Relaxed structures from a DFT study of the N vacancy at the threading screw (c-type) dislocation in AlN (P63mc)

They can include metastable forms and reference structures, such as a clean host or a free molecule. Learned potentials proposed many of the starting structures, and made any amorphous part.

The defect in the dipole's cell (Al336N335, charge -2, net moment 1 μB), relaxed in r2SCAN:
671
Lattice="17.0646 -18.8737 2.4891 20.2065 18.8737 -2.4891 0 0 9.9566" pbc="T T T"
N 26.656 11.667 -1.414
N 17.384 11.694 -1.306
N 15.847 14.385 -1.268
N 20.476 11.689 -1.187
N 23.57 11.682 -1.225
N 18.938 14.402 -1.057
Al 14.235 9.918 -1.008
N 22.036 14.393 -1.024
Al 26.68 9.857 -0.878
Al 15.799 7.242 -0.819
Al 25.123 7.166 -0.761
Al 17.355 9.902 -0.752
Al 15.804 12.584 -0.796
N 20.489 17.098 -0.761
Al 23.573 9.873 -0.689
Al 25.136 12.564 -0.666
Al 17.337 4.515 -0.562
Al 23.569 4.477 -0.552
Al 18.899 7.197 -0.648
Al 22.012 7.181 -0.63
Al 20.463 9.884 -0.644
Al 18.917 12.585 -0.594
Al 22.027 12.574 -0.556
Al 20.446 4.497 -0.483
Al 17.364 15.279 -0.449
Al 20.48 15.271 -0.354
N 34.429 1.801 -0.231
N 4.924 4.513 -0.102
N 31.337 1.884 -0.036
Al 1.826 0.882 0.112
Al 4.918 0.884 0.103
N 7.986 4.633 0.1
Al 14.093 -0.919 0.191
Al 26.476 -0.912 0.15
Al 35.988 0.878 0.171
N 9.338 2.095 0.182
N 32.846 4.514 0.201
Al 7.955 0.933 0.258
Al 32.809 0.899 0.296
N 9.599 7.233 0.403
Al 15.753 -3.583 0.482
Al 6.464 3.606 0.486
N 11.159 9.925 0.546
N 11.068 -4.517 0.6
N 11.157 4.532 0.59
N 29.71 4.475 0.638
N 29.825 -4.507 0.68
Al 11.063 1.513 0.675
Al 12.658 -3.536 0.82
Al 7.983 6.371 0.808
N 12.708 7.234 0.764
Al 26.598 -6.319 0.88
Al 28.112 -3.787 0.852
Al 29.572 -1.124 0.929
Al 31.307 3.487 0.875
Al 9.452 3.793 0.888
N 28.189 7.174 0.86
N 14.263 9.927 0.894
N 12.864 1.984 1.034
N 26.642 9.863 1.022
N 7.993 -4.498 1.063
N 26.613 4.483 1.095
N 14.272 4.575 1.097
N 15.813 7.23 1.083
N 25.084 7.178 1.136
N 17.372 9.903 1.147
N 15.844 12.595 1.099
Al 11.132 -6.304 1.176
N 9.576 -1.742 1.236
N 28.083 1.732 1.169
Al 11.118 6.334 1.169
N 23.553 9.886 1.212
N 25.11 12.586 1.237
Al 9.575 -9.017 1.312
Al 29.753 -6.26 1.3
N 31.36 -1.793 1.328
N 17.331 4.486 1.338
N 23.524 4.474 1.349
Al 29.774 6.234 1.252
N 18.898 7.187 1.253
N 21.992 7.181 1.271
Al 12.673 9.033 1.325
N 20.462 9.889 1.256
N 18.935 12.595 1.305
N 22.023 12.591 1.344
N 4.925 -4.487 1.361
N 20.426 4.477 1.418
N 17.416 15.296 1.446
Al 9.575 -3.627 1.517
N 6.453 -1.781 1.541
N 25.03 1.773 1.501
Al 28.202 3.52 1.526
Al 28.227 8.95 1.456
Al 14.232 11.728 1.492
N 20.497 15.293 1.544
Al 8.027 -6.318 1.554
N 15.747 1.76 1.573
N 21.95 1.773 1.64
Al 12.697 3.703 1.558
Al 26.666 6.267 1.617
Al 14.231 6.368 1.578
Al 15.787 9.029 1.632
Al 31.329 -3.584 1.712
N 3.382 -1.777 1.69
N 34.43 -1.757 1.697
N 18.85 1.776 1.651
Al 25.115 8.962 1.713
Al 26.667 11.631 1.669
Al 17.329 6.31 1.812
Al 23.556 6.28 1.841
Al 18.899 8.991 1.807
Al 22.01 8.979 1.835
Al 17.36 11.69 1.773
Al 15.818 14.373 1.798
Al 6.488 -3.618 1.928
N 20.364 -0.921 1.947
N 23.418 -0.931 1.939
Al 15.76 3.62 1.91
Al 25.104 3.589 1.909
Al 20.443 6.292 1.903
Al 20.469 11.677 1.89
Al 23.574 11.668 1.853
N 17.265 -0.925 1.974
N 26.345 -0.899 1.994
N 1.821 0.921 2.012
N 4.922 0.93 2.009
Al 18.931 14.37 2.02
Al 3.383 -3.608 2.096
N 14.068 -0.972 2.11
N 7.961 0.945 2.123
Al 26.616 0.922 2.108
N 35.969 0.922 2.067
Al 18.871 3.607 2.061
Al 21.987 3.597 2.059
Al 22.036 14.366 2.053
N 18.844 -3.614 2.239
N 21.953 -3.618 2.244
Al 7.898 -0.884 2.234
Al 10.678 -0.706 2.208
N 32.761 0.945 2.221
Al 14.118 0.955 2.182
N 18.88 -14.377 2.34
Al 17.294 0.916 2.322
Al 20.407 0.913 2.337
Al 23.518 0.909 2.293
Al 20.511 17.062 2.316
N 15.759 -14.381 2.431
N 20.412 -6.3 2.422
N 15.734 -3.62 2.378
N 25.07 -3.622 2.376
Al 1.827 -0.913 2.402
Al 4.917 -0.913 2.352
Al 32.798 -0.925 2.377
Al 35.982 -0.913 2.42
N 10.979 1.011 2.439
N 6.484 3.629 2.393
N 17.317 -11.694 2.514
N 20.428 -11.678 2.484
N 18.867 -8.994 2.513
N 21.974 -8.976 2.545
N 17.305 -6.305 2.48
N 23.528 -6.304 2.513
N 23.523 -11.635 2.604
N 15.762 -9.01 2.626
Al 27.794 -1.911 2.648
Al 18.83 -1.782 2.642
Al 21.91 -1.782 2.64
N 14.203 -11.686 2.688
N 25.094 -8.982 2.729
N 14.201 -6.348 2.683
N 12.63 -3.686 2.725
N 28.169 -3.75 2.701
Al 15.717 -1.768 2.715
Al 24.923 -1.773 2.724
Al 3.368 1.782 2.689
N 9.557 3.713 2.747
N 8.03 6.345 2.709
N 26.633 -6.319 2.782
Al 6.448 1.792 2.783
Al 34.377 1.753 2.817
N 31.242 3.592 2.788
Al 17.324 -15.301 2.887
Al 20.431 -15.293 2.864
N 12.641 -9.007 2.879
Al 20.406 -4.48 2.89
Al 14.208 -15.314 3.042
Al 18.877 -12.6 3.035
N 11.076 -11.695 2.982
Al 17.31 -4.484 2.953
Al 23.511 -4.479 2.963
Al 9.498 1.867 3.049
Al 4.914 4.492 2.973
Al 15.771 -12.611 3.134
Al 21.974 -12.579 3.082
Al 17.328 -9.908 3.14
Al 20.423 -9.886 3.103
Al 18.87 -7.189 3.059
Al 21.965 -7.172 3.083
N 11.086 -6.317 3.076
N 11.158 6.306 3.07
Al 23.513 -9.856 3.219
N 9.537 -9.006 3.21
Al 15.782 -7.218 3.185
N 29.792 -6.234 3.203
Al 14.233 -4.549 3.168
Al 7.981 4.543 3.231
Al 32.847 4.458 3.24
N 29.732 6.27 3.156
N 12.708 9.009 3.225
Al 14.226 -9.911 3.32
Al 25.061 -7.18 3.269
Al 26.6 -4.504 3.257
Al 12.717 -1.966 3.317
Al 31.201 1.791 3.277
Al 12.667 -12.611 3.371
N 9.435 -3.731 3.385
N 28.079 3.663 3.413
N 28.196 8.966 3.357
N 14.263 11.726 3.389
Al 26.636 -9.844 3.473
Al 12.677 -7.224 3.472
N 7.968 -6.34 3.454
N 12.663 3.543 3.456
N 14.243 6.297 3.473
N 26.611 6.302 3.52
Al 9.567 7.227 3.473
N 15.804 9.005 3.531
Al 11.12 -9.926 3.614
Al 28.192 -7.141 3.586
N 31.413 -3.562 3.603
N 25.089 8.978 3.613
Al 11.126 9.942 3.624
N 26.649 11.653 3.57
Al 11.104 -4.534 3.667
Al 11.074 4.526 3.688
Al 29.733 4.461 3.709
N 17.338 6.285 3.712
N 23.529 6.275 3.744
N 18.908 8.983 3.707
N 22.003 8.98 3.737
N 17.381 11.689 3.671
N 15.868 14.392 3.693
Al 9.572 -7.233 3.835
Al 29.733 -4.411 3.788
N 6.451 -3.58 3.838
N 10.967 -1.362 3.803
Al 29.492 -0.702 3.803
N 29.52 1.108 3.824
N 15.771 3.576 3.801
N 25.048 3.577 3.821
N 20.437 6.279 3.804
N 20.477 11.686 3.791
N 23.568 11.687 3.753
Al 12.662 7.228 3.852
Al 28.219 7.165 3.933
N 18.954 14.39 3.921
N 3.372 -3.579 3.996
N 26.476 0.862 3.992
N 18.866 3.582 3.959
N 21.961 3.577 3.96
Al 14.223 9.932 3.967
N 22.045 14.393 3.954
N 7.923 -0.864 4.081
N 14.106 0.873 4.097
Al 27.943 1.943 4.149
Al 14.19 4.511 4.15
Al 26.672 9.852 4.105
Al 7.983 -4.609 4.179
Al 9.298 -2.063 4.207
N 17.281 0.882 4.215
N 20.388 0.882 4.237
N 23.467 0.874 4.196
Al 26.621 4.536 4.196
Al 15.771 7.217 4.157
Al 25.1 7.189 4.218
Al 17.345 9.895 4.225
Al 15.806 12.59 4.173
N 20.534 17.096 4.217
N 1.849 -0.879 4.299
N 4.914 -0.876 4.251
N 36.057 -0.875 4.311
N 33.03 -0.845 4.28
Al 12.443 1.781 4.257
Al 18.884 7.194 4.329
Al 21.998 7.187 4.35
Al 20.457 9.883 4.334
Al 23.565 9.88 4.291
Al 25.136 12.567 4.313
Al 4.926 -4.516 4.439
Al 17.303 4.507 4.413
Al 23.535 4.493 4.429
Al 18.919 12.577 4.385
Al 22.027 12.575 4.424
N 18.851 -1.814 4.54
N 21.935 -1.816 4.538
Al 20.424 4.5 4.495
Al 17.391 15.269 4.528
N 15.781 -1.826 4.61
N 25.008 -1.817 4.608
N 28.08 -1.779 4.553
Al 31.473 -1.781 4.628
N 3.407 1.813 4.589
Al 15.689 1.814 4.592
Al 25.041 1.803 4.617
Al 20.493 15.269 4.623
Al 6.457 -1.813 4.68
N 6.538 1.816 4.685
Al 18.84 1.814 4.721
Al 21.952 1.809 4.72
N 34.483 1.83 4.708
N 17.322 -15.267 4.787
N 20.439 -15.261 4.765
N 20.415 -4.504 4.79
Al 3.385 -1.814 4.775
Al 34.508 -1.812 4.758
N 14.193 -15.274 4.938
N 18.881 -12.581 4.935
N 17.311 -4.515 4.851
N 23.538 -4.502 4.864
N 9.716 1.87 4.908
N 4.95 4.505 4.875
N 15.761 -12.589 5.033
N 21.992 -12.563 4.983
N 17.325 -9.906 5.039
N 20.433 -9.883 5.004
N 18.872 -7.201 4.959
N 21.985 -7.184 4.984
Al 17.321 -0.878 5.047
Al 20.4 -0.88 5.03
Al 23.481 -0.872 5.047
Al 26.589 -0.863 5.024
N 23.545 -9.859 5.119
N 15.779 -7.242 5.084
N 14.257 -4.628 5.064
N 12.908 -2.087 5.15
Al 1.846 0.884 5.088
Al 4.957 0.882 5.092
Al 36.021 0.884 5.135
N 31.508 1.997 5.137
N 8.064 4.531 5.121
N 32.898 4.572 5.136
Al 17.32 -17.098 5.202
N 14.205 -9.904 5.219
N 25.111 -7.173 5.166
N 26.698 -4.449 5.151
Al 14.291 -0.924 5.22
Al 8.147 0.928 5.188
N 12.64 -12.585 5.265
Al 18.869 -3.58 5.318
Al 21.97 -3.577 5.319
Al 32.964 0.917 5.295
Al 18.876 -14.399 5.417
N 26.673 -9.857 5.372
N 12.648 -7.227 5.374
Al 15.777 -3.6 5.443
N 9.611 7.22 5.371
Al 15.76 -14.414 5.506
N 11.091 -9.914 5.515
N 28.24 -7.152 5.482
Al 20.423 -6.277 5.501
Al 25.077 -3.556 5.46
Al 6.488 3.59 5.481
N 11.158 9.916 5.525
Al 17.326 -11.71 5.591
Al 20.425 -11.687 5.562
Al 18.876 -8.992 5.59
Al 21.973 -8.968 5.626
Al 17.329 -6.295 5.554
Al 23.528 -6.264 5.599
N 11.091 -4.524 5.564
N 11.178 4.526 5.581
N 29.717 4.475 5.611
Al 23.516 -11.653 5.692
Al 15.786 -9.023 5.705
N 9.543 -7.222 5.736
N 29.802 -4.382 5.691
Al 11.188 -1.497 5.652
Al 29.799 1.386 5.71
N 12.704 7.22 5.75
Al 14.218 -11.713 5.759
Al 25.084 -8.954 5.808
Al 14.261 -6.364 5.777
Al 26.646 -6.228 5.843
Al 28.2 -3.323 5.846
Al 9.586 3.547 5.807
Al 8.023 6.314 5.779
N 28.187 7.186 5.834
Al 12.794 -3.785 5.855
Al 31.416 3.688 5.886
N 14.263 9.913 5.867
Al 12.674 -9.023 5.957
N 9.388 -1.974 6.019
N 27.976 1.904 5.997
N 14.26 4.508 6.033
N 26.652 9.885 6.005
Al 11.116 -11.721 6.064
Al 11.131 -6.325 6.142
N 7.982 -4.566 6.083
N 26.598 4.526 6.099
N 15.806 7.209 6.054
N 25.08 7.196 6.119
N 17.373 9.89 6.124
N 15.853 12.57 6.072
N 12.675 1.756 6.199
Al 11.116 6.313 6.159
Al 29.774 6.252 6.229
N 18.899 7.185 6.23
N 20.463 9.889 6.235
N 23.554 9.894 6.191
N 25.121 12.597 6.212
Al 9.576 -9.022 6.288
Al 29.734 -6.191 6.255
N 4.927 -4.481 6.339
N 17.331 4.49 6.316
N 23.528 4.469 6.33
N 21.994 7.181 6.251
Al 12.675 9.022 6.301
N 18.937 12.592 6.285
N 22.027 12.595 6.323
N 20.43 4.477 6.396
Al 28.232 8.963 6.436
N 17.415 15.289 6.428
Al 9.556 -3.693 6.54
N 31.569 -1.748 6.532
N 25.068 1.742 6.519
N 15.797 1.788 6.496
Al 12.676 3.638 6.488
Al 28.172 3.609 6.549
Al 14.226 6.324 6.531
Al 14.238 11.707 6.464
N 20.501 15.294 6.521
Al 8.022 -6.36 6.557
N 6.508 -1.751 6.576
N 18.869 1.778 6.623
N 21.966 1.769 6.622
Al 26.66 6.302 6.612
Al 15.785 9.013 6.604
Al 26.689 11.665 6.647
Al 31.37 -3.587 6.698
N 3.41 -1.774 6.676
N 34.557 -1.781 6.655
Al 25.119 8.98 6.695
Al 17.33 6.309 6.79
Al 23.559 6.28 6.822
Al 18.902 8.987 6.786
Al 22.014 8.981 6.814
Al 17.366 11.675 6.751
Al 23.582 11.677 6.831
Al 15.848 14.326 6.793
Al 6.497 -3.613 6.907
N 26.656 -1.003 6.942
N 20.403 -0.922 6.928
N 23.5 -0.935 6.937
Al 15.767 3.624 6.888
Al 25.109 3.581 6.894
Al 20.446 6.291 6.882
Al 20.473 11.678 6.869
N 17.316 -0.925 6.952
N 1.857 0.922 6.989
N 4.971 0.931 6.987
N 36.033 0.926 7.04
Al 18.877 3.608 7.036
Al 21.992 3.595 7.04
Al 18.936 14.371 6.999
Al 22.044 14.37 7.031
N 17.363 -17.06 7.1
Al 3.391 -3.606 7.079
N 14.286 -0.932 7.083
Al 26.71 0.887 7.1
N 8.173 0.981 7.108
N 18.862 -3.614 7.218
N 21.97 -3.62 7.218
Al 8.138 -0.948 7.18
Al 11.563 0.734 7.174
Al 14.348 0.896 7.194
N 32.983 0.935 7.171
N 18.895 -14.376 7.318
N 15.758 -3.622 7.349
Al 4.962 -0.91 7.335
Al 30.185 -0.746 7.282
Al 17.334 0.917 7.296
Al 20.426 0.912 7.318
Al 23.539 0.904 7.285
Al 20.51 17.061 7.298
N 15.779 -14.371 7.407
N 20.421 -6.302 7.401
N 25.088 -3.634 7.353
N 11.275 -0.983 7.405
Al 1.86 -0.911 7.383
Al 33.06 -0.894 7.367
Al 36.055 -0.91 7.403
N 6.506 3.625 7.377
N 17.327 -11.69 7.491
N 20.44 -11.682 7.463
N 18.874 -8.995 7.491
N 21.984 -8.984 7.525
N 17.314 -6.308 7.456
N 23.536 -6.301 7.497
N 29.925 1.026 7.496
N 23.549 -11.665 7.588
N 15.768 -9.004 7.605
Al 18.866 -1.782 7.624
Al 21.96 -1.785 7.615
Al 25.091 -1.77 7.648
N 14.217 -11.668 7.66
N 25.103 -8.984 7.704
N 14.216 -6.334 7.677
N 26.658 -6.313 7.731
N 12.689 -3.698 7.714
Al 15.794 -1.785 7.737
Al 3.4 1.784 7.664
Al 6.522 1.774 7.718
N 9.613 3.696 7.713
N 31.343 3.693 7.746
N 8.042 6.353 7.671
Al 20.447 -15.293 7.842
N 28.237 -3.652 7.801
Al 34.479 1.782 7.825
Al 17.34 -15.297 7.864
N 12.643 -8.999 7.857
Al 17.325 -4.49 7.927
Al 20.42 -4.481 7.868
Al 23.526 -4.472 7.947
Al 14.235 -15.294 8.009
Al 18.885 -12.599 8.013
N 11.084 -11.689 7.967
Al 18.877 -7.19 8.037
N 11.09 -6.29 8.043
Al 12.748 -1.851 8.01
Al 4.927 4.485 7.955
Al 15.781 -12.601 8.109
Al 21.986 -12.588 8.062
Al 17.333 -9.905 8.119
Al 20.429 -9.889 8.081
Al 21.974 -7.176 8.062
Al 31.42 1.84 8.099
N 11.163 6.324 8.06
N 29.737 6.257 8.127
Al 23.527 -9.872 8.193
N 9.541 -8.988 8.189
Al 15.792 -7.213 8.172
Al 25.08 -7.175 8.231
N 29.793 -6.27 8.157
Al 14.262 -4.532 8.196
Al 26.626 -4.497 8.183
Al 8.009 4.555 8.16
N 12.715 9.012 8.201
Al 14.233 -9.898 8.299
Al 9.523 1.975 8.304
Al 32.905 4.498 8.266
N 28.199 8.959 8.336
Al 12.696 -12.573 8.352
Al 26.638 -9.858 8.448
Al 12.68 -7.213 8.446
N 9.587 -3.526 8.439
Al 28.274 -1.909 8.364
N 28.196 3.503 8.444
N 12.815 3.742 8.358
N 14.285 6.349 8.433
N 14.277 11.697 8.367
N 8.007 -6.282 8.452
N 26.644 6.258 8.507
Al 9.568 7.225 8.457
N 15.821 9.014 8.506
Al 11.122 -9.914 8.595
Al 28.192 -7.152 8.561
N 31.448 -3.667 8.563
Al 11.145 4.539 8.647
N 25.101 8.968 8.592
Al 11.126 9.921 8.603
Al 11.175 -4.512 8.663
Al 29.804 4.443 8.703
N 17.354 6.291 8.693
N 23.545 6.264 8.72
N 18.915 8.985 8.687
N 22.01 8.977 8.714
Al 9.589 -7.213 8.826
Al 29.792 -4.488 8.756
N 6.48 -3.566 8.798
N 11.278 1.381 8.778
N 25.09 3.549 8.788
N 15.804 3.588 8.798
N 20.449 6.277 8.782
Al 12.68 7.237 8.82
N 18.89 3.58 8.936
N 21.985 3.572 8.939
Al 28.234 7.154 8.918
N 3.387 -3.578 8.977
N 29.922 -1.198 9.021
N 26.67 0.787 9.005
N 14.325 0.876 9.042
Al 8.064 -4.499 9.137
N 8.147 -0.863 9.095
Al 14.273 4.615 9.149
N 4.967 -0.876 9.228
N 33.003 -0.877 9.23
N 17.342 0.882 9.196
N 20.423 0.881 9.216
N 23.528 0.868 9.177
Al 12.951 2.073 9.178
Al 26.692 4.453 9.169
Al 9.816 -1.77 9.254
N 1.857 -0.882 9.281
N 36.043 -0.882 9.3
Al 28.327 1.721 9.283
Al 4.954 -4.503 9.415
Al 31.521 -1.946 9.423
N 24.993 -1.852 9.54
N 18.826 -1.812 9.523
N 21.922 -1.823 9.508
Al 6.564 -1.806 9.593
N 15.699 -1.81 9.639
N 3.377 1.813 9.563
N 6.458 1.831 9.614
Al 15.799 1.819 9.633
Al 25.148 1.78 9.565
N 20.455 -15.26 9.742
Al 3.414 -1.812 9.746
Al 18.883 1.814 9.707
Al 21.995 1.803 9.698
N 17.343 -15.261 9.766
N 17.286 -4.505 9.83
N 20.402 -4.503 9.768
N 23.517 -4.511 9.848
Al 34.484 -1.811 9.76
N 14.23 -15.254 9.915
N 18.885 -12.577 9.914
N 18.861 -7.195 9.938
N 12.519 -1.859 9.87
N 15.772 -12.575 10.01
N 21.996 -12.571 9.963
N 17.32 -9.893 10.019
N 20.429 -9.884 9.982
N 21.973 -7.189 9.961
Al 17.284 -0.877 10.036
Al 20.39 -0.883 10.004
Al 23.474 -0.891 9.997
N 23.536 -9.871 10.092
N 15.755 -7.207 10.069
N 25.083 -7.217 10.133
N 26.595 -4.612 10.075
N 14.175 -4.523 10.086
Al 17.36 -17.091 10.183
N 14.207 -9.887 10.198
N 27.915 -2.045 10.219
N 12.667 -12.561 10.251
N 12.633 -7.213 10.343
Al 18.854 -3.579 10.295
Al 21.958 -3.579 10.299
Al 18.89 -14.395 10.396
N 26.668 -9.865 10.351
Al 25.067 -3.588 10.426
Al 15.786 -14.397 10.486
Al 20.429 -11.687 10.54
N 11.09 -9.908 10.492
N 28.23 -7.178 10.47
Al 17.318 -6.284 10.537
Al 20.415 -6.276 10.478
Al 17.331 -11.699 10.57
Al 18.874 -8.987 10.569
Al 21.969 -8.971 10.601
Al 23.518 -6.277 10.568
Al 14.235 -11.692 10.746
Al 23.519 -11.66 10.661
Al 15.779 -8.999 10.685
N 9.546 -7.212 10.723
Al 14.22 -6.307 10.748
Al 25.069 -8.98 10.784
Al 12.672 -9.01 10.934
Al 11.12 -11.718 11.039
N 17.338 -17.066 12.083
